Relaxed crystal structures

Ag2IrGa (I4/mmm), relaxed in r2SCAN:
{"group": "I4/mmm", "cell": {"a": 4.119, "c": 14.866}, "sites": [["Ag", "4c", 0, 0.5, 0], ["Ag", "4e", 0, 0, 0.1273], ["Ir", "4e", 0, 0, 0.3516], ["Ga", "4d", 0, 0.5, 0.25]]}

Ag2IrGa (P4mm), relaxed in r2SCAN:
{"group": "P4mm", "cell": {"a": 2.94, "c": 14.582}, "sites": [["Ir", "1a", 0, 0, 0], ["Ga", "1b", 0.5, 0.5, 0.0981], ["Ir", "1a", 0, 0, 0.2135], ["Ga", "1b", 0.5, 0.5, 0.3188], ["Ag", "1a", 0, 0, 0.4505], ["Ag", "1b", 0.5, 0.5, 0.5908], ["Ag", "1a", 0, 0, 0.728], ["Ag", "1b", 0.5, 0.5, 0.8645]]}

Ag2IrGa (Fm-3m), relaxed in r2SCAN:
{"group": "Fm-3m", "cell": {"a": 6.325}, "sites": [["Ag", "8c", 0.25, 0.25, 0.25], ["Ir", "4a", 0, 0, 0], ["Ga", "4b", 0.5, 0.5, 0.5]]}

Ag2IrGa (P4mm), relaxed in r2SCAN:
{"group": "P4mm", "cell": {"a": 2.956, "c": 143.149}, "sites": [["Ir", "1a", 0, 0, 0.0003], ["Ga", "1b", 0.5, 0.5, 0.01], ["Ir", "1a", 0, 0, 0.0215], ["Ga", "1b", 0.5, 0.5, 0.032], ["Ir", "1a", 0, 0, 0.043], ["Ga", "1b", 0.5, 0.5, 0.0539], ["Ir", "1a", 0, 0, 0.0648], ["Ga", "1b", 0.5, 0.5, 0.0759], ["Ir", "1a", 0, 0, 0.0869], ["Ga", "1b", 0.5, 0.5, 0.0981], ["Ir", "1a", 0, 0, 0.1091], ["Ga", "1b", 0.5, 0.5, 0.1202], ["Ir", "1a", 0, 0, 0.1313], ["Ga", "1b", 0.5, 0.5, 0.1423], ["Ir", "1a", 0, 0, 0.1534], ["Ga", "1b", 0.5, 0.5, 0.1644], ["Ir", "1a", 0, 0, 0.1755], ["Ga", "1b", 0.5, 0.5, 0.1865], ["Ir", "1a", 0, 0, 0.1976], ["Ga", "1b", 0.5, 0.5, 0.2087], ["Ir", "1a", 0, 0, 0.2197], ["Ga", "1b", 0.5, 0.5, 0.2308], ["Ir", "1a", 0, 0, 0.2418], ["Ga", "1b", 0.5, 0.5, 0.2529], ["Ir", "1a", 0, 0, 0.264], ["Ga", "1b", 0.5, 0.5, 0.275], ["Ir", "1a", 0, 0, 0.2861], ["Ga", "1b", 0.5, 0.5, 0.2971], ["Ir", "1a", 0, 0, 0.3082], ["Ga", "1b", 0.5, 0.5, 0.3193], ["Ir", "1a", 0, 0, 0.3303], ["Ga", "1b", 0.5, 0.5, 0.3414], ["Ir", "1a", 0, 0, 0.3525], ["Ga", "1b", 0.5, 0.5, 0.3635], ["Ir", "1a", 0, 0, 0.3745], ["Ga", "1b", 0.5, 0.5, 0.3856], ["Ir", "1a", 0, 0, 0.3966], ["Ga", "1b", 0.5, 0.5, 0.4077], ["Ir", "1a", 0, 0, 0.4189], ["Ga", "1b", 0.5, 0.5, 0.43], ["Ag", "1a", 0, 0, 0.4435], ["Ag", "1b", 0.5, 0.5, 0.4577], ["Ag", "1a", 0, 0, 0.4715], ["Ag", "1b", 0.5, 0.5, 0.4855], ["Ag", "1a", 0, 0, 0.4994], ["Ag", "1b", 0.5, 0.5, 0.5133], ["Ag", "1a", 0, 0, 0.5272], ["Ag", "1b", 0.5, 0.5, 0.5412], ["Ag", "1a", 0, 0, 0.5551], ["Ag", "1b", 0.5, 0.5, 0.569], ["Ag", "1a", 0, 0, 0.5829], ["Ag", "1b", 0.5, 0.5, 0.5969], ["Ag", "1a", 0, 0, 0.6108], ["Ag", "1b", 0.5, 0.5, 0.6247], ["Ag", "1a", 0, 0, 0.6386], ["Ag", "1b", 0.5, 0.5, 0.6526], ["Ag", "1a", 0, 0, 0.6665], ["Ag", "1b", 0.5, 0.5, 0.6804], ["Ag", "1a", 0, 0, 0.6943], ["Ag", "1b", 0.5, 0.5, 0.7083], ["Ag", "1a", 0, 0, 0.7222], ["Ag", "1b", 0.5, 0.5, 0.7361], ["Ag", "1a", 0, 0, 0.75], ["Ag", "1b", 0.5, 0.5, 0.764], ["Ag", "1a", 0, 0, 0.7779], ["Ag", "1b", 0.5, 0.5, 0.7918], ["Ag", "1a", 0, 0, 0.8057], ["Ag", "1b", 0.5, 0.5, 0.8196], ["Ag", "1a", 0, 0, 0.8336], ["Ag", "1b", 0.5, 0.5, 0.8475], ["Ag", "1a", 0, 0, 0.8614], ["Ag", "1b", 0.5, 0.5, 0.8753], ["Ag", "1a", 0, 0, 0.8893], ["Ag", "1b", 0.5, 0.5, 0.9032], ["Ag", "1a", 0, 0, 0.9171], ["Ag", "1b", 0.5, 0.5, 0.931], ["Ag", "1a", 0, 0, 0.945], ["Ag", "1b", 0.5, 0.5, 0.9589], ["Ag", "1a", 0, 0, 0.9728], ["Ag", "1b", 0.5, 0.5, 0.9865]]}

Ag2IrGa (P4/nmm), relaxed in r2SCAN:
{"group": "P4/nmm", "origin": 2, "cell": {"a": 2.867, "c": 15.427}, "sites": [["Ir", "2c", 0.25, 0.25, 0.0633], ["Ga", "2c", 0.25, 0.25, 0.8355], ["Ag", "2c", 0.25, 0.25, 0.2951], ["Ag", "2c", 0.25, 0.25, 0.5673]]}

Ag2IrGa (P4/nmm), relaxed in r2SCAN:
{"group": "P4/nmm", "origin": 2, "cell": {"a": 3.172, "c": 12.687}, "sites": [["Ga", "2c", 0.25, 0.25, 0.0616], ["Ir", "2c", 0.25, 0.25, 0.8513], ["Ag", "2c", 0.25, 0.25, 0.2963], ["Ag", "2c", 0.25, 0.25, 0.5691]]}

Ag2IrGa (P2/m), relaxed in r2SCAN:
{"group": "P2/m", "cell": {"a": 4.537, "b": 2.995, "c": 18.342, "beta": 94.51}, "sites": [["Ir", "2m", 0.766, 0, 0.0556], ["Ga", "2n", 0.2683, 0.5, 0.0577], ["Ir", "2m", 0.2971, 0, 0.1677], ["Ga", "2n", 0.805, 0.5, 0.1737], ["Ag", "2m", 0.9965, 0, 0.3015], ["Ag", "2n", 0.4946, 0.5, 0.2996], ["Ag", "2m", 0.6655, 0, 0.4321], ["Ag", "2n", 0.1665, 0.5, 0.4343]]}

Ag2IrGa (P2/m), no spin, relaxed in r2SCAN:
{"group": "P2/m", "cell": {"a": 4.555, "b": 3.014, "c": 36.22, "beta": 90.71}, "sites": [["Ir", "2m", 0.2535, 0, 0.0285], ["Ga", "2n", 0.7534, 0.5, 0.0287], ["Ir", "2m", 0.761, 0, 0.0856], ["Ga", "2n", 0.2601, 0.5, 0.0861], ["Ir", "2m", 0.2694, 0, 0.1423], ["Ga", "2n", 0.7663, 0.5, 0.1437], ["Ir", "2m", 0.7792, 0, 0.1986], ["Ga", "2n", 0.2714, 0.5, 0.2025], ["Ag", "2m", 0.1265, 0, 0.2666], ["Ag", "2n", 0.6285, 0.5, 0.2652], ["Ag", "2m", 0.5234, 0, 0.3318], ["Ag", "2n", 0.024, 0.5, 0.3334], ["Ag", "2m", 0.9144, 0, 0.3998], ["Ag", "2n", 0.4156, 0.5, 0.3995], ["Ag", "2m", 0.3049, 0, 0.4664], ["Ag", "2n", 0.8047, 0.5, 0.4667]]}

Ag2IrGa (Amm2), relaxed in r2SCAN:
{"group": "Amm2", "cell": {"a": 2.946, "b": 4.189, "c": 41.738}, "sites": [["Ag", "2a", 0, 0, 0], ["Ag", "2a", 0, 0, 0.0662], ["Ag", "2a", 0, 0, 0.1339], ["Ag", "2a", 0, 0, 0.2021], ["Ag", "2b", 0.5, 0, 0.5305], ["Ag", "2b", 0.5, 0, 0.5997], ["Ag", "2b", 0.5, 0, 0.668], ["Ag", "2b", 0.5, 0, 0.7348], ["Ir", "2a", 0, 0, 0.3451], ["Ir", "2a", 0, 0, 0.4471], ["Ir", "2a", 0, 0, 0.7929], ["Ir", "2a", 0, 0, 0.8946], ["Ga", "2b", 0.5, 0, 0.2867], ["Ga", "2b", 0.5, 0, 0.3967], ["Ga", "2b", 0.5, 0, 0.8425], ["Ga", "2b", 0.5, 0, 0.9479]]}

Ag2IrGa (Amm2), relaxed in r2SCAN:
{"group": "Amm2", "cell": {"a": 2.97, "b": 4.211, "c": 202.429}, "sites": [["Ag", "2a", 0, 0, 0], ["Ag", "2a", 0, 0, 0.0136], ["Ag", "2a", 0, 0, 0.0276], ["Ag", "2a", 0, 0, 0.0416], ["Ag", "2a", 0, 0, 0.0557], ["Ag", "2a", 0, 0, 0.0697], ["Ag", "2a", 0, 0, 0.0837], ["Ag", "2a", 0, 0, 0.0977], ["Ag", "2a", 0, 0, 0.1118], ["Ag", "2a", 0, 0, 0.1258], ["Ag", "2a", 0, 0, 0.1398], ["Ag", "2a", 0, 0, 0.1539], ["Ag", "2a", 0, 0, 0.1679], ["Ag", "2a", 0, 0, 0.1819], ["Ag", "2a", 0, 0, 0.196], ["Ag", "2a", 0, 0, 0.21], ["Ag", "2a", 0, 0, 0.224], ["Ag", "2a", 0, 0, 0.238], ["Ag", "2a", 0, 0, 0.2521], ["Ag", "2a", 0, 0, 0.2662], ["Ag", "2b", 0.5, 0, 0.5063], ["Ag", "2b", 0.5, 0, 0.5205], ["Ag", "2b", 0.5, 0, 0.5346], ["Ag", "2b", 0.5, 0, 0.5486], ["Ag", "2b", 0.5, 0, 0.5627], ["Ag", "2b", 0.5, 0, 0.5767], ["Ag", "2b", 0.5, 0, 0.5907], ["Ag", "2b", 0.5, 0, 0.6048], ["Ag", "2b", 0.5, 0, 0.6188], ["Ag", "2b", 0.5, 0, 0.6328], ["Ag", "2b", 0.5, 0, 0.6469], ["Ag", "2b", 0.5, 0, 0.6609], ["Ag", "2b", 0.5, 0, 0.6749], ["Ag", "2b", 0.5, 0, 0.689], ["Ag", "2b", 0.5, 0, 0.703], ["Ag", "2b", 0.5, 0, 0.717], ["Ag", "2b", 0.5, 0, 0.7311], ["Ag", "2b", 0.5, 0, 0.7451], ["Ag", "2b", 0.5, 0, 0.7591], ["Ag", "2b", 0.5, 0, 0.7729], ["Ir", "2a", 0, 0, 0.7849], ["Ir", "2a", 0, 0, 0.2957], ["Ir", "2a", 0, 0, 0.8062], ["Ir", "2a", 0, 0, 0.3169], ["Ir", "2a", 0, 0, 0.8276], ["Ir", "2a", 0, 0, 0.3383], ["Ir", "2a", 0, 0, 0.849], ["Ir", "2a", 0, 0, 0.3598], ["Ir", "2a", 0, 0, 0.8706], ["Ir", "2a", 0, 0, 0.3814], ["Ir", "2a", 0, 0, 0.8922], ["Ir", "2a", 0, 0, 0.403], ["Ir", "2a", 0, 0, 0.9138], ["Ir", "2a", 0, 0, 0.4246], ["Ir", "2a", 0, 0, 0.9354], ["Ir", "2a", 0, 0, 0.4461], ["Ir", "2a", 0, 0, 0.9568], ["Ir", "2a", 0, 0, 0.4675], ["Ir", "2a", 0, 0, 0.978], ["Ir", "2a", 0, 0, 0.4889], ["Ga", "2b", 0.5, 0, 0.2834], ["Ga", "2b", 0.5, 0, 0.7951], ["Ga", "2b", 0.5, 0, 0.3059], ["Ga", "2b", 0.5, 0, 0.8167], ["Ga", "2b", 0.5, 0, 0.3275], ["Ga", "2b", 0.5, 0, 0.8383], ["Ga", "2b", 0.5, 0, 0.3491], ["Ga", "2b", 0.5, 0, 0.8599], ["Ga", "2b", 0.5, 0, 0.3706], ["Ga", "2b", 0.5, 0, 0.8814], ["Ga", "2b", 0.5, 0, 0.3922], ["Ga", "2b", 0.5, 0, 0.903], ["Ga", "2b", 0.5, 0, 0.4138], ["Ga", "2b", 0.5, 0, 0.9246], ["Ga", "2b", 0.5, 0, 0.4354], ["Ga", "2b", 0.5, 0, 0.9461], ["Ga", "2b", 0.5, 0, 0.4569], ["Ga", "2b", 0.5, 0, 0.9676], ["Ga", "2b", 0.5, 0, 0.4787], ["Ga", "2b", 0.5, 0, 0.9893]]}

Ag2IrGa (P21/m), relaxed in r2SCAN:
{"group": "P2_1/m", "cell": {"a": 4.214, "b": 2.944, "c": 61.596, "beta": 91.27}, "sites": [["Ag", "2e", 0.1645, 0.25, 0.2346], ["Ag", "2e", 0.1791, 0.25, 0.28], ["Ag", "2e", 0.194, 0.25, 0.3262], ["Ag", "2e", 0.209, 0.25, 0.3726], ["Ag", "2e", 0.2239, 0.25, 0.4189], ["Ag", "2e", 0.2388, 0.25, 0.4652], ["Ag", "2e", 0.2537, 0.25, 0.5115], ["Ag", "2e", 0.2686, 0.25, 0.5578], ["Ag", "2e", 0.2835, 0.25, 0.6041], ["Ag", "2e", 0.2985, 0.25, 0.6504], ["Ag", "2e", 0.3134, 0.25, 0.6967], ["Ag", "2e", 0.3283, 0.25, 0.7431], ["Ir", "2e", 0.3605, 0.25, 0.8404], ["Ir", "2e", 0.3679, 0.25, 0.9797], ["Ir", "2e", 0.378, 0.25, 0.9098], ["Ir", "2e", 0.8498, 0.25, 0.8051], ["Ir", "2e", 0.8699, 0.25, 0.875], ["Ir", "2e", 0.8839, 0.25, 0.9445], ["Ga", "2e", 0.1219, 0.25, 0.09], ["Ga", "2e", 0.1273, 0.25, 0.018], ["Ga", "2e", 0.1405, 0.25, 0.1614], ["Ga", "2e", 0.6142, 0.25, 0.0541], ["Ga", "2e", 0.6305, 0.25, 0.1256], ["Ga", "2e", 0.6521, 0.25, 0.1998]]}

IrGa (C2/m), no spin, relaxed in r2SCAN:
{"group": "C2/m", "cell": {"a": 17.69, "b": 2.958, "c": 4.333, "beta": 99.11}, "sites": [["Ir", "4i", 0.8182, 0, 0.6723], ["Ir", "4i", 0.9405, 0, 0.2175], ["Ga", "4i", 0.3136, 0, 0.1613], ["Ga", "4i", 0.4374, 0, 0.7136]]}

Ag2IrGa (P21/m), no spin, relaxed in r2SCAN:
{"group": "P2_1/m", "cell": {"a": 4.236, "b": 2.941, "c": 101.839, "beta": 89.91}, "sites": [["Ir", "2e", 0.3736, 0.25, 0.9878], ["Ir", "2e", 0.903, 0.25, 0.9666], ["Ir", "2e", 0.4111, 0.25, 0.9457], ["Ir", "2e", 0.9191, 0.25, 0.9248], ["Ir", "2e", 0.4485, 0.25, 0.9036], ["Ir", "2e", 0.804, 0.25, 0.1208], ["Ir", "2e", 0.2751, 0.25, 0.1419], ["Ir", "2e", 0.7685, 0.25, 0.1627], ["Ir", "2e", 0.2643, 0.25, 0.1835], ["Ir", "2e", 0.761, 0.25, 0.2047], ["Ga", "2e", 0.1217, 0.25, 0.0109], ["Ga", "2e", 0.5955, 0.25, 0.0327], ["Ga", "2e", 0.0889, 0.25, 0.0543], ["Ga", "2e", 0.5825, 0.25, 0.0759], ["Ga", "2e", 0.0563, 0.25, 0.0977], ["Ga", "2e", 0.7005, 0.25, 0.8805], ["Ga", "2e", 0.2261, 0.25, 0.8587], ["Ga", "2e", 0.7312, 0.25, 0.8371], ["Ga", "2e", 0.2351, 0.25, 0.8155], ["Ga", "2e", 0.7383, 0.25, 0.7925], ["Ag", "2e", 0.2631, 0.25, 0.242], ["Ag", "2e", 0.2618, 0.25, 0.27], ["Ag", "2e", 0.2605, 0.25, 0.2979], ["Ag", "2e", 0.2591, 0.25, 0.3257], ["Ag", "2e", 0.2577, 0.25, 0.3536], ["Ag", "2e", 0.2562, 0.25, 0.3815], ["Ag", "2e", 0.2547, 0.25, 0.4094], ["Ag", "2e", 0.2532, 0.25, 0.4373], ["Ag", "2e", 0.2518, 0.25, 0.4651], ["Ag", "2e", 0.2504, 0.25, 0.493], ["Ag", "2e", 0.2489, 0.25, 0.5209], ["Ag", "2e", 0.2475, 0.25, 0.5488], ["Ag", "2e", 0.246, 0.25, 0.5767], ["Ag", "2e", 0.2446, 0.25, 0.6046], ["Ag", "2e", 0.2431, 0.25, 0.6325], ["Ag", "2e", 0.2416, 0.25, 0.6604], ["Ag", "2e", 0.2402, 0.25, 0.6883], ["Ag", "2e", 0.2388, 0.25, 0.7162], ["Ag", "2e", 0.2376, 0.25, 0.744], ["Ag", "2e", 0.2362, 0.25, 0.7714]]}
